Relaxed structures from a DFT study of Au substituting for Si at the Σ5 (210)[001] symmetric tilt grain boundary in diamond-cubic Si

They can include metastable forms and reference structures, such as a clean host or a free molecule. Learned potentials proposed many of the starting structures, and made any amorphous part.

A periodic cell (AuSi143, net moment 1 μB), relaxed in r2SCAN:
144
Lattice="8.1664 6.0868 0 -8.1664 6.0868 0 0 0 29.2771" pbc="T T T"
Si -0.011 8.974 0
Si 4.517 4.279 0.747
Si -0.923 4.273 0.754
Si 1.798 10.358 0.756
Si -7.706 6.156 1.104
Si -2.262 6.155 1.107
Si 3.181 6.161 1.102
Si 1.732 1.872 1.857
Si -0.997 7.963 1.864
Si 4.456 7.961 1.859
Si 0.361 3.638 2.578
Si -2.372 9.733 2.57
Si 3.082 9.724 2.58
Si 1.753 5.518 2.943
Si 7.201 5.512 2.946
Si -3.686 5.511 2.951
Si -5.045 7.316 3.643
Si 0.397 7.319 3.649
Si 5.847 7.317 3.645
Si -3.748 9.155 4.345
Si -1.005 3.053 4.363
Si 1.716 9.139 4.365
Si -2.363 4.915 4.832
Si 3.064 4.934 4.83
Si 0.359 11.005 4.826
Si -6.429 6.716 5.468
Si -0.995 6.723 5.474
Si 4.463 6.717 5.471
Si 0.385 2.445 6.15
Si -2.346 8.548 6.111
Si 3.104 8.524 6.15
Si -3.714 4.304 6.671
Si 1.696 4.337 6.668
Si -0.992 10.398 6.665
Si -5.088 6.106 7.307
Si 0.316 6.137 7.347
Si 5.812 6.119 7.314
Si -3.744 7.947 7.898
Si -0.983 1.834 7.967
Si 1.731 7.915 7.971
Si -2.343 3.698 8.49
Si 3.092 3.723 8.452
Si 0.385 9.781 8.475
Si -6.412 5.494 9.162
Si -1.06 5.543 9.212
Si 4.479 5.501 9.158
Si 0.378 1.211 9.796
Si 3.088 7.286 9.803
Si -2.478 7.4 9.768
Si 1.704 3.105 10.233
Si -3.713 3.057 10.277
Si -1.004 9.159 10.267
Si -5.06 4.85 10.982
Si 0.379 4.912 10.998
Si 5.877 4.906 10.982
Si 1.778 6.678 11.684
Si 7.238 6.697 11.684
Au -3.589 6.643 11.797
Si 3.137 2.529 11.946
Si -2.335 2.473 12.057
Si 0.336 8.511 12.064
Si -0.928 4.192 12.812
Si 4.512 4.231 12.773
Si 1.734 10.269 12.766
Si -7.666 6.012 13.519
Si 3.209 6.026 13.528
Si -2.226 5.915 13.679
Si 1.945 1.741 13.814
Si -0.906 7.832 13.903
Si 4.556 7.909 13.879
Si 0.091 3.134 14.607
Si -2.69 9.251 14.627
Si 2.747 9.293 14.64
Si -1.772 1.809 15.391
Si -4.469 7.854 15.399
Si 0.944 7.907 15.401
Si 2.269 6.017 15.747
Si 7.72 6.009 15.744
Si -3.132 5.991 15.855
Si -4.454 4.206 16.527
Si 1.011 4.193 16.484
Si -1.727 10.29 16.489
Si -3.07 2.441 17.217
Si 2.386 2.433 17.202
Si -0.351 8.533 17.227
Si -7.197 6.662 17.592
Si 3.694 6.657 17.59
Si -1.734 6.661 17.661
Si -0.382 4.839 18.287
Si -5.852 4.855 18.302
Si 5.049 4.852 18.281
Si -1.717 3.035 19.008
Si 3.732 3.032 19
Si 0.999 9.126 19.017
Si -0.362 1.172 19.472
Si -3.08 7.266 19.508
Si 2.362 7.262 19.47
Si -4.469 5.468 20.124
Si 0.988 5.459 20.114
Si 6.42 5.464 20.112
Si 2.34 3.649 20.788
Si -3.114 3.655 20.791
Si -0.395 9.742 20.799
Si 0.983 1.79 21.311
Si -1.74 7.882 21.337
Si 3.704 7.877 21.311
Si -5.818 6.075 21.963
Si -0.369 6.071 21.954
Si 5.073 6.074 21.955
Si -1.743 4.273 22.604
Si 3.704 4.271 22.604
Si 0.977 10.361 22.609
Si -0.397 2.407 23.122
Si -3.119 8.496 23.14
Si 2.323 8.494 23.123
Si -4.479 6.686 23.807
Si 0.967 6.684 23.801
Si 6.41 6.685 23.8
Si -3.098 4.888 24.441
Si 2.348 4.888 24.439
Si -0.376 10.977 24.444
Si 0.987 3.027 24.908
Si -1.733 9.116 24.918
Si 3.708 9.114 24.909
Si -5.864 7.295 25.628
Si -0.419 7.293 25.626
Si 5.025 7.295 25.624
Si -7.222 5.494 26.323
Si -1.778 5.493 26.322
Si 3.667 5.493 26.321
Si -0.378 3.622 26.691
Si -3.1 9.709 26.696
Si 2.343 9.708 26.692
Si -1.755 1.862 27.411
Si -4.477 7.948 27.414
Si 0.965 7.949 27.413
Si -3.203 6.147 28.164
Si 2.241 6.149 28.161
Si 7.687 6.149 28.163
Si -4.541 4.266 28.515
Si 0.903 4.268 28.513
Si -1.818 10.356 28.514
Si -2.73 2.887 29.273
Si 2.713 2.888 29.272

A periodic cell (AuSi143, net moment 1 μB), relaxed in r2SCAN:
144
Lattice="8.1664 6.0868 0 -8.1664 6.0868 0 0 0 29.2771" pbc="T T T"
Si -0.914 4.242 0.752
Si 4.535 4.238 0.755
Si 1.807 10.322 0.762
Si -7.693 6.12 1.109
Si -2.254 6.12 1.099
Si 3.202 6.122 1.093
Si -0.975 7.917 1.843
Si 1.751 1.832 1.855
Si 4.473 7.92 1.856
Si 0.376 3.594 2.568
Si -2.342 9.678 2.572
Si 3.094 9.675 2.583
Si -3.67 5.461 2.941
Si 1.785 5.461 2.926
Si 7.222 5.463 2.952
Si -5.021 7.265 3.639
Si 0.422 7.256 3.614
Si 5.864 7.266 3.641
Si -0.983 2.998 4.351
Si -3.696 9.076 4.356
Si 1.722 9.071 4.359
Si -2.347 4.853 4.818
Si 3.112 4.857 4.8
Si 0.381 10.945 4.832
Si -0.941 6.639 5.44
Si -6.402 6.658 5.464
Si 4.481 6.651 5.463
Si 0.409 2.384 6.133
Si -2.283 8.448 6.123
Si 3.094 8.436 6.147
Si -3.736 4.226 6.623
Si 1.778 4.239 6.637
Si -0.964 10.325 6.671
Si -5.056 6.048 7.306
Si 0.388 6.024 7.298
Si 5.825 6.042 7.306
Si -0.978 1.761 7.932
Si -3.626 7.812 7.939
Si 1.746 7.828 7.996
Si -2.388 3.588 8.426
Si 3.208 3.619 8.409
Si 0.411 9.714 8.487
Si -0.993 5.334 9.073
Si -6.406 5.453 9.149
Si 4.495 5.455 9.166
Si 0.387 1.186 9.766
Si -2.295 7.203 9.818
Si 3.075 7.213 9.867
Si 1.761 3.06 10.111
Si -3.724 3.034 10.28
Si -0.965 9.101 10.283
Si -5.035 4.876 10.989
Au 0.428 4.885 10.972
Si 5.895 4.871 10.987
Si -3.699 6.707 11.675
Si 7.238 6.713 11.671
Si 1.81 6.671 11.843
Si -2.302 2.526 12.048
Si 3.056 2.544 11.999
Si 0.382 8.552 12.096
Si 4.481 4.257 12.769
Si -1.001 4.362 12.839
Si 1.744 10.349 12.79
Si -7.684 6.086 13.528
Si -2.324 6.092 13.582
Si 3.273 6.077 13.606
Si 1.797 1.908 13.852
Si -0.925 7.938 13.908
Si 4.581 7.983 13.89
Si -2.726 9.333 14.645
Si 2.733 9.328 14.644
Si 0.001 3.295 14.659
Si -1.786 1.899 15.423
Si 0.92 7.944 15.411
Si -4.562 7.984 15.398
Si 7.697 6.084 15.747
Si -3.245 6.1 15.791
Si 2.269 6.074 15.791
Si -4.486 4.268 16.518
Si 0.976 4.282 16.531
Si -1.75 10.368 16.5
Si -3.096 2.514 17.237
Si 2.333 2.51 17.235
Si -0.378 8.599 17.224
Si -7.223 6.717 17.6
Si -1.789 6.733 17.606
Si 3.677 6.726 17.623
Si -5.876 4.908 18.302
Si -0.433 4.925 18.3
Si 5.027 4.912 18.297
Si -1.737 3.095 19.021
Si 3.706 3.091 19.013
Si 0.976 9.175 19.019
Si -0.385 1.224 19.478
Si -3.109 7.314 19.488
Si 2.337 7.314 19.49
Si -4.487 5.51 20.121
Si 0.955 5.516 20.123
Si 6.404 5.51 20.123
Si -3.134 3.698 20.802
Si 2.309 3.698 20.793
Si -0.414 9.782 20.803
Si 0.967 1.827 21.315
Si -1.758 7.915 21.324
Si 3.688 7.917 21.324
Si -5.833 6.107 21.963
Si -0.39 6.109 21.966
Si 5.054 6.107 21.963
Si -1.755 4.302 22.611
Si 3.686 4.301 22.606
Si 0.967 10.388 22.611
Si -0.412 2.431 23.126
Si -3.137 8.519 23.131
Si 2.311 8.52 23.134
Si -4.488 6.703 23.805
Si 0.957 6.704 23.806
Si 6.402 6.703 23.804
Si -3.107 4.905 24.447
Si 2.336 4.904 24.443
Si -0.386 10.991 24.447
Si 0.982 3.037 24.909
Si -1.74 9.124 24.91
Si 3.707 9.125 24.914
Si -5.872 7.3 25.629
Si -0.428 7.3 25.628
Si 5.02 7.3 25.628
Si -7.224 5.493 26.326
Si -1.78 5.492 26.325
Si 3.666 5.492 26.32
Si -0.38 3.618 26.693
Si -3.102 9.705 26.693
Si 2.342 9.706 26.695
Si -1.75 1.85 27.412
Si -4.473 7.938 27.41
Si 0.973 7.937 27.407
Si -3.204 6.132 28.164
Si 2.246 6.134 28.16
Si 7.689 6.134 28.17
Si -4.537 4.247 28.519
Si 0.912 4.25 28.513
Si -1.81 10.335 28.512
Si -2.726 2.865 29.273
Si 2.72 2.864 29.273
Si -0.004 8.95 29.267

A periodic cell (AuSi143, net moment 1 μB), relaxed in r2SCAN:
144
Lattice="8.1664 6.0868 0 -8.1664 6.0868 0 0 0 29.2771" pbc="T T T"
Si 2.727 2.879 0
Si -0.907 4.258 0.756
Si 4.54 4.257 0.758
Si 1.813 10.346 0.754
Si -7.684 6.144 1.106
Si -2.241 6.143 1.099
Si 3.208 6.141 1.099
Si -0.964 7.946 1.84
Si 1.76 1.855 1.862
Si 4.479 7.942 1.858
Si 0.387 3.62 2.574
Si -2.332 9.705 2.576
Si 3.108 9.709 2.571
Si -3.656 5.491 2.942
Si 1.793 5.49 2.938
Si 7.233 5.491 2.949
Si -5.007 7.295 3.643
Si 0.442 7.304 3.605
Si 5.878 7.296 3.64
Si -0.97 3.028 4.359
Si -3.687 9.114 4.362
Si 1.75 9.117 4.354
Si -2.323 4.896 4.816
Si 3.123 4.892 4.815
Si 0.398 10.981 4.827
Si -0.934 6.702 5.415
Si -6.384 6.689 5.47
Si 4.501 6.689 5.465
Si 0.426 2.415 6.139
Si -2.282 8.496 6.137
Si 3.147 8.504 6.133
Si 1.776 4.282 6.649
Si -3.672 4.279 6.652
Si -0.945 10.368 6.668
Si 0.414 6.11 7.239
Si -5.035 6.081 7.312
Si 5.849 6.085 7.307
Si 1.779 7.895 7.948
Si -0.946 1.798 7.952
Si -3.65 7.875 7.95
Si 3.171 3.656 8.445
Si -2.289 3.671 8.457
Si 0.432 9.756 8.483
Si -0.932 5.505 9.046
Si 4.501 5.479 9.147
Si -6.37 5.478 9.165
Si 0.408 1.188 9.791
Si -2.313 7.261 9.806
Si 3.134 7.287 9.79
Si 1.788 3.044 10.222
Si -3.659 3.06 10.261
Si -0.968 9.135 10.262
Si 0.45 4.895 10.809
Si -4.987 4.866 11
Si 5.87 4.86 10.974
Si 1.772 6.673 11.641
Si -3.592 6.629 11.728
Si 7.242 6.655 11.665
Si -2.318 2.42 12.041
Si 3.111 2.447 12.057
Si 0.389 8.557 12.052
Au -0.825 4.261 12.713
Si 4.466 4.233 12.764
Si 1.764 10.332 12.784
Si 3.155 6.018 13.513
Si -7.694 6.057 13.534
Si -2.145 6.016 13.668
Si 1.728 1.922 13.866
Si 4.518 7.892 13.859
Si -0.889 7.953 13.896
Si -2.744 9.305 14.636
Si 2.73 9.296 14.643
Si -0.187 3.249 14.777
Si -4.584 7.949 15.39
Si 0.915 7.939 15.422
Si -1.895 1.774 15.451
Si 2.2 6.015 15.742
Si 7.678 6.022 15.753
Si -3.234 6.069 15.803
Si -4.486 4.235 16.516
Si -1.766 10.308 16.512
Si 0.922 4.232 16.567
Si 2.319 2.47 17.241
Si -0.391 8.553 17.243
Si -3.158 2.448 17.262
Si -7.244 6.679 17.603
Si -1.808 6.7 17.637
Si 3.61 6.662 17.607
Si -5.887 4.876 18.299
Si -0.465 4.887 18.337
Si 4.998 4.876 18.294
Si -1.77 3.048 19.026
Si 3.683 3.059 19.024
Si 0.964 9.146 19.028
Si -0.402 1.191 19.484
Si -3.127 7.289 19.51
Si 2.305 7.271 19.493
Si -4.505 5.482 20.126
Si 6.381 5.482 20.121
Si 0.924 5.486 20.151
Si -3.155 3.668 20.809
Si 2.29 3.674 20.805
Si -0.429 9.761 20.807
Si 0.95 1.803 21.32
Si -1.772 7.896 21.338
Si 3.667 7.886 21.322
Si -5.846 6.088 21.968
Si -0.41 6.091 21.988
Si 5.042 6.087 21.966
Si -1.774 4.281 22.617
Si 3.673 4.285 22.613
Si 0.953 10.372 22.615
Si -0.422 2.417 23.132
Si -3.147 8.509 23.142
Si 2.296 8.503 23.134
Si -4.498 6.692 23.81
Si 0.945 6.693 23.818
Si 6.391 6.691 23.807
Si -3.117 4.895 24.453
Si 2.328 4.897 24.451
Si -0.393 10.984 24.452
Si 0.976 3.03 24.912
Si -1.747 9.121 24.917
Si 3.696 9.117 24.912
Si -5.875 7.299 25.634
Si -0.433 7.3 25.637
Si 5.014 7.298 25.631
Si -7.228 5.493 26.328
Si -1.784 5.492 26.327
Si 3.66 5.493 26.326
Si -0.38 3.622 26.697
Si -3.105 9.711 26.699
Si 2.34 9.708 26.695
Si -1.752 1.858 27.412
Si -4.474 7.944 27.414
Si 0.971 7.943 27.412
Si -3.199 6.142 28.167
Si 2.246 6.143 28.167
Si 7.69 6.148 28.17
Si -4.532 4.258 28.513
Si 0.915 4.257 28.515
Si -1.809 10.351 28.513
Si -2.72 2.88 29.274
Si 0.002 8.973 29.264

A periodic cell (AuSi143, net moment 1 μB), relaxed in r2SCAN:
144
Lattice="8.1664 6.0868 0 -8.1664 6.0868 0 0 0 29.2771" pbc="T T T"
Si -2.719 2.87 0
Si 2.724 2.871 0.001
Si 0.002 8.959 -0.001
Si -0.907 4.25 0.765
Si 4.538 4.248 0.765
Si 1.815 10.338 0.76
Si -7.684 6.137 1.109
Si -2.241 6.136 1.109
Si 3.202 6.131 1.121
Si 1.759 1.85 1.869
Si -0.961 7.933 1.865
Si 4.48 7.935 1.866
Si 0.386 3.614 2.589
Si -2.332 9.699 2.586
Si 3.108 9.701 2.582
Si -3.657 5.486 2.957
Si 1.791 5.478 2.983
Si 7.235 5.486 2.956
Si -5.009 7.293 3.655
Si 0.433 7.291 3.657
Si 5.88 7.292 3.651
Si -0.97 3.026 4.377
Si -3.681 9.106 4.379
Si 1.752 9.112 4.371
Si -2.327 4.891 4.838
Si 0.398 10.978 4.837
Si 3.129 4.874 4.871
Si -6.386 6.687 5.485
Si -0.943 6.685 5.487
Si 4.507 6.687 5.482
Si 0.425 2.412 6.165
Si -2.297 8.501 6.175
Si 3.15 8.5 6.152
Si -3.675 4.282 6.677
Si 1.786 4.254 6.728
Si -0.944 10.369 6.68
Si -5.038 6.09 7.33
Si 0.422 6.075 7.315
Si 5.854 6.085 7.325
Si -0.943 1.807 7.982
Si -3.67 7.886 7.996
Si 1.775 7.892 7.963
Si -2.299 3.669 8.49
Si 0.445 9.772 8.489
Si 3.141 3.638 8.595
Si -0.925 5.472 9.141
Si -6.369 5.502 9.185
Si 4.499 5.48 9.155
Si 0.417 1.217 9.837
Si -2.281 7.263 9.796
Si 3.117 7.272 9.799
Si -3.707 3.057 10.263
Si -0.948 9.143 10.258
Si 1.723 3.079 10.428
Si 5.912 4.895 10.941
Si -4.976 4.905 11.004
Si 0.404 4.903 11.012
Si -3.513 6.632 11.685
Si 1.788 6.691 11.68
Si 7.218 6.698 11.664
Si 0.407 8.571 12.048
Si -2.361 2.467 12.052
Au 3.198 2.391 12.181
Si -0.968 4.205 12.783
Si 4.592 4.333 12.756
Si 1.763 10.349 12.768
Si -7.769 5.998 13.523
Si -2.185 6.009 13.536
Si 3.202 6.034 13.514
Si 1.604 1.85 13.842
Si -0.89 7.921 13.858
Si 4.502 7.941 13.87
Si -2.684 9.333 14.592
Si 2.702 9.321 14.638
Si -0.096 3.212 14.692
Si -4.567 7.965 15.236
Si -1.88 1.824 15.417
Si 0.906 7.933 15.396
Si 2.231 6.039 15.727
Si 7.641 6.032 15.747
Si -3.239 6.07 15.695
Si -4.491 4.261 16.491
Si 0.94 4.256 16.494
Si -1.769 10.308 16.512
Si 2.316 2.465 17.125
Si -3.148 2.479 17.233
Si -0.389 8.554 17.221
Si -7.249 6.69 17.564
Si -1.821 6.702 17.565
Si 3.633 6.683 17.589
Si -5.891 4.891 18.275
Si -0.464 4.893 18.271
Si 4.995 4.879 18.28
Si 3.674 3.045 18.945
Si -1.763 3.063 19
Si 0.97 9.149 19.003
Si -0.402 1.198 19.455
Si -3.13 7.287 19.456
Si 2.315 7.279 19.471
Si -4.507 5.489 20.103
Si 0.923 5.488 20.101
Si 6.384 5.485 20.1
Si 2.285 3.664 20.746
Si -3.152 3.675 20.785
Si -0.425 9.762 20.783
Si 0.945 1.803 21.298
Si -1.775 7.895 21.297
Si 3.673 7.891 21.305
Si 5.045 6.087 21.947
Si -5.847 6.09 21.95
Si -0.409 6.089 21.951
Si -1.774 4.284 22.599
Si 3.669 4.278 22.57
Si 0.953 10.371 22.597
Si -0.424 2.416 23.116
Si -3.146 8.505 23.113
Si 2.3 8.503 23.119
Si -4.499 6.691 23.794
Si 0.944 6.69 23.793
Si 6.39 6.688 23.794
Si -3.117 4.894 24.44
Si 2.329 4.89 24.424
Si -0.392 10.98 24.439
Si 0.973 3.027 24.901
Si -1.75 9.115 24.901
Si 3.695 9.114 24.904
Si -5.874 7.295 25.625
Si -0.43 7.295 25.624
Si 5.014 7.294 25.624
Si -7.228 5.488 26.32
Si -1.784 5.488 26.32
Si 3.658 5.485 26.313
Si -0.381 3.617 26.692
Si -3.104 9.704 26.692
Si 2.341 9.703 26.694
Si -1.753 1.85 27.41
Si -4.475 7.937 27.411
Si 0.969 7.936 27.412
Si -3.198 6.137 28.168
Si 2.245 6.134 28.171
Si 7.691 6.138 28.169
Si 0.911 4.249 28.516
Si -4.531 4.251 28.515
Si -1.811 10.339 28.516

A periodic cell (AuSi143, net moment 1 μB), relaxed in r2SCAN:
144
Lattice="8.1664 6.0868 0 -8.1664 6.0868 0 0 0 29.2771" pbc="T T T"
Si -2.725 2.87 0.002
Si 2.719 2.87 0.002
Si -0.003 8.957 0.005
Si -0.913 4.249 0.766
Si 4.532 4.246 0.765
Si 1.809 10.336 0.764
Si -7.692 6.134 1.111
Si -2.248 6.133 1.112
Si 3.196 6.128 1.12
Si 1.751 1.846 1.867
Si -0.968 7.93 1.869
Si 4.473 7.931 1.865
Si 0.378 3.609 2.589
Si -2.341 9.695 2.586
Si 3.1 9.696 2.585
Si -3.665 5.481 2.958
Si 1.785 5.473 2.979
Si 7.226 5.481 2.957
Si 5.869 7.284 3.65
Si -5.019 7.286 3.654
Si 0.427 7.282 3.659
Si -0.982 3.017 4.374
Si -3.694 9.1 4.375
Si 1.744 9.104 4.373
Si -2.338 4.882 4.838
Si 0.389 10.969 4.836
Si 3.117 4.869 4.867
Si -6.398 6.68 5.482
Si -0.949 6.671 5.487
Si 4.498 6.679 5.482
Si 0.407 2.4 6.16
Si -2.302 8.489 6.16
Si 3.139 8.489 6.156
Si 1.769 4.241 6.715
Si -3.684 4.271 6.678
Si -0.956 10.359 6.676
Si -5.05 6.077 7.326
Si 0.407 6.059 7.324
Si 5.845 6.076 7.323
Si -0.955 1.798 7.986
Si -3.666 7.866 7.978
Si 1.761 7.876 7.966
Si -2.313 3.659 8.495
Si 0.425 9.751 8.485
Si 3.137 3.619 8.554
Si 4.476 5.464 9.143
Si -0.915 5.437 9.171
Si -6.397 5.485 9.171
Si 0.399 1.196 9.832
Si -2.28 7.249 9.787
Si 3.107 7.263 9.801
Si -3.731 3.06 10.268
Si -0.963 9.137 10.266
Si 1.798 2.996 10.42
Si 5.866 4.875 10.94
Si 0.451 4.84 11.024
Si -5.027 4.89 11.004
Si 7.157 6.692 11.641
Si -3.569 6.629 11.668
Si 1.786 6.673 11.684
Si 0.413 8.572 12.048
Si -2.386 2.475 12.053
Si -4.867 8.487 12.179
Si -0.97 4.196 12.785
Si 4.557 4.277 12.785
Si 1.708 10.401 12.789
Si -2.194 6.027 13.534
Si 3.188 6.023 13.531
Si -7.859 6.066 13.499
Au 1.76 1.866 13.916
Si -0.864 7.922 13.863
Si 4.471 7.938 13.867
Si 2.687 9.345 14.63
Si -2.573 9.39 14.625
Si -0.165 3.177 14.713
Si -4.404 8.076 15.298
Si -1.938 1.838 15.437
Si 0.921 7.935 15.405
Si 2.219 6.028 15.738
Si -3.215 6.086 15.707
Si 7.651 6.09 15.755
Si 0.922 4.237 16.485
Si -4.502 4.285 16.486
Si -1.709 10.353 16.549
Si 2.347 2.488 17.126
Si -0.371 8.559 17.23
Si -3.185 2.494 17.253
Si -7.228 6.725 17.565
Si -1.798 6.705 17.58
Si 3.619 6.681 17.603
Si -5.894 4.909 18.276
Si -0.451 4.891 18.284
Si 5.007 4.893 18.29
Si -1.77 3.072 19.004
Si 3.689 3.062 18.963
Si 0.981 9.157 19.012
Si -0.392 1.217 19.454
Si -3.122 7.294 19.462
Si 2.313 7.279 19.488
Si -4.506 5.498 20.105
Si 0.923 5.49 20.119
Si 6.397 5.5 20.107
Si -3.154 3.684 20.791
Si 2.295 3.674 20.76
Si -0.421 9.77 20.788
Si 0.949 1.815 21.303
Si -1.77 7.902 21.304
Si 3.676 7.896 21.314
Si -5.846 6.098 21.952
Si -0.409 6.094 21.963
Si 5.052 6.096 21.953
Si -1.776 4.29 22.607
Si 3.677 4.287 22.58
Si 0.956 10.377 22.602
Si -0.423 2.424 23.121
Si -3.144 8.51 23.119
Si 2.3 8.508 23.126
Si -4.499 6.697 23.797
Si 0.944 6.695 23.802
Si 6.393 6.694 23.801
Si -3.12 4.898 24.446
Si 2.331 4.896 24.43
Si -0.391 10.984 24.443
Si 0.974 3.033 24.905
Si -1.749 9.119 24.906
Si 3.694 9.117 24.911
Si -5.876 7.298 25.627
Si -0.432 7.297 25.63
Si 5.013 7.297 25.628
Si -7.229 5.49 26.324
Si -1.787 5.491 26.325
Si 3.658 5.489 26.319
Si -0.384 3.619 26.695
Si -3.106 9.705 26.695
Si 2.337 9.704 26.699
Si -1.755 1.852 27.413
Si -4.478 7.939 27.413
Si 0.966 7.938 27.417
Si -3.202 6.138 28.172
Si 2.242 6.135 28.173
Si 7.687 6.137 28.171
Si -4.536 4.252 28.52
Si 0.907 4.25 28.519
Si -1.814 10.338 28.519

A periodic cell (AuSi143, net moment 1 μB), relaxed in r2SCAN:
144
Lattice="8.1664 6.0868 0 -8.1664 6.0868 0 0 0 29.2771" pbc="T T T"
Si 2.721 2.874 -0.003
Si -0.916 4.257 0.755
Si 4.53 4.255 0.757
Si 1.806 10.343 0.754
Si -7.696 6.138 1.106
Si -2.254 6.139 1.103
Si 3.194 6.138 1.107
Si 1.743 1.854 1.859
Si -0.98 7.94 1.855
Si 4.467 7.94 1.859
Si 0.369 3.617 2.576
Si -2.351 9.702 2.578
Si 3.088 9.701 2.575
Si -3.682 5.488 2.94
Si 1.77 5.489 2.947
Si 7.214 5.489 2.949
Si -5.034 7.293 3.645
Si 0.41 7.292 3.637
Si 5.858 7.293 3.643
Si -0.996 3.029 4.359
Si -3.717 9.114 4.361
Si 1.723 9.113 4.358
Si -2.362 4.888 4.817
Si 3.094 4.892 4.826
Si 0.37 10.978 4.83
Si -6.418 6.69 5.47
Si -0.983 6.685 5.45
Si 4.474 6.689 5.468
Si 0.393 2.417 6.144
Si -2.326 8.499 6.144
Si 3.11 8.495 6.142
Si -3.714 4.28 6.655
Si 1.742 4.281 6.662
Si -0.983 10.368 6.668
Si -5.075 6.085 7.314
Si 0.351 6.075 7.287
Si 5.815 6.087 7.313
Si 1.711 7.875 7.936
Si -0.988 1.81 7.954
Si -3.701 7.886 7.957
Si -2.354 3.665 8.472
Si 3.123 3.67 8.474
Si 0.393 9.755 8.479
Si -0.982 5.471 9.136
Si -6.427 5.491 9.157
Si 4.471 5.483 9.157
Si 0.368 1.212 9.79
Si 3.035 7.248 9.774
Si -2.346 7.274 9.793
Si -3.804 3.037 10.21
Si 1.737 3.067 10.262
Si -0.993 9.139 10.266
Si -5.055 4.884 10.988
Si 0.377 4.862 10.973
Si 5.874 4.884 10.976
Si -3.656 6.659 11.68
Si 1.735 6.674 11.686
Si 7.198 6.709 11.659
Si -2.473 2.414 11.973
Si 3.143 2.49 12.026
Si 0.363 8.583 12.068
Si -1.079 4.107 12.659
Si 4.5 4.246 12.772
Si 1.713 10.388 12.795
Si -2.224 5.975 13.516
Si 3.159 6.006 13.53
Si -7.7 6.18 13.53
Si 4.453 7.919 13.845
Si 1.92 1.929 13.892
Si -0.912 7.885 13.874
Au -0.001 3.312 14.636
Si -2.682 9.31 14.636
Si 2.678 9.31 14.635
Si -1.923 1.93 15.377
Si -4.457 7.919 15.426
Si 0.909 7.885 15.397
Si -3.162 6.006 15.741
Si 7.696 6.181 15.74
Si 2.222 5.976 15.755
Si -4.504 4.246 16.499
Si -1.716 10.389 16.475
Si 1.077 4.109 16.614
Si -3.146 2.49 17.244
Si -0.367 8.584 17.203
Si 2.47 2.415 17.298
Si -7.202 6.709 17.612
Si -1.739 6.674 17.584
Si 3.653 6.66 17.591
Si -5.877 4.885 18.295
Si -0.38 4.863 18.299
Si 5.052 4.885 18.283
Si -1.74 3.068 19.008
Si 0.99 9.139 19.005
Si 3.801 3.038 19.061
Si -0.371 1.213 19.481
Si -3.038 7.248 19.497
Si 2.343 7.275 19.478
Si -4.475 5.484 20.114
Si 0.979 5.472 20.135
Si 6.424 5.492 20.114
Si -3.127 3.671 20.797
Si 2.35 3.665 20.799
Si -0.396 9.756 20.791
Si 0.985 1.811 21.317
Si -1.715 7.875 21.335
Si 3.698 7.887 21.314
Si -5.819 6.088 21.958
Si -0.355 6.075 21.985
Si 5.072 6.086 21.957
Si -1.746 4.281 22.609
Si 3.711 4.28 22.616
Si 0.98 10.369 22.603
Si -0.396 2.418 23.127
Si -3.113 8.496 23.129
Si 2.323 8.5 23.127
Si -4.477 6.69 23.803
Si 0.98 6.686 23.821
Si 6.415 6.691 23.801
Si -3.097 4.892 24.445
Si -0.373 10.978 24.441
Si 2.359 4.889 24.454
Si 0.993 3.03 24.912
Si -1.727 9.113 24.913
Si 3.714 9.114 24.91
Si -5.861 7.293 25.627
Si -0.414 7.292 25.634
Si 5.03 7.293 25.626
Si -7.217 5.489 26.322
Si -1.773 5.489 26.324
Si 3.679 5.489 26.331
Si -0.372 3.618 26.695
Si -3.092 9.701 26.696
Si 2.348 9.703 26.693
Si -1.746 1.854 27.412
Si -4.47 7.941 27.412
Si 0.977 7.94 27.416
Si -3.198 6.138 28.164
Si 2.251 6.139 28.168
Si 7.693 6.139 28.165
Si -4.533 4.255 28.514
Si 0.913 4.258 28.516
Si -1.809 10.343 28.517
Si -2.724 2.874 29.273
Si -0.002 8.962 29.274
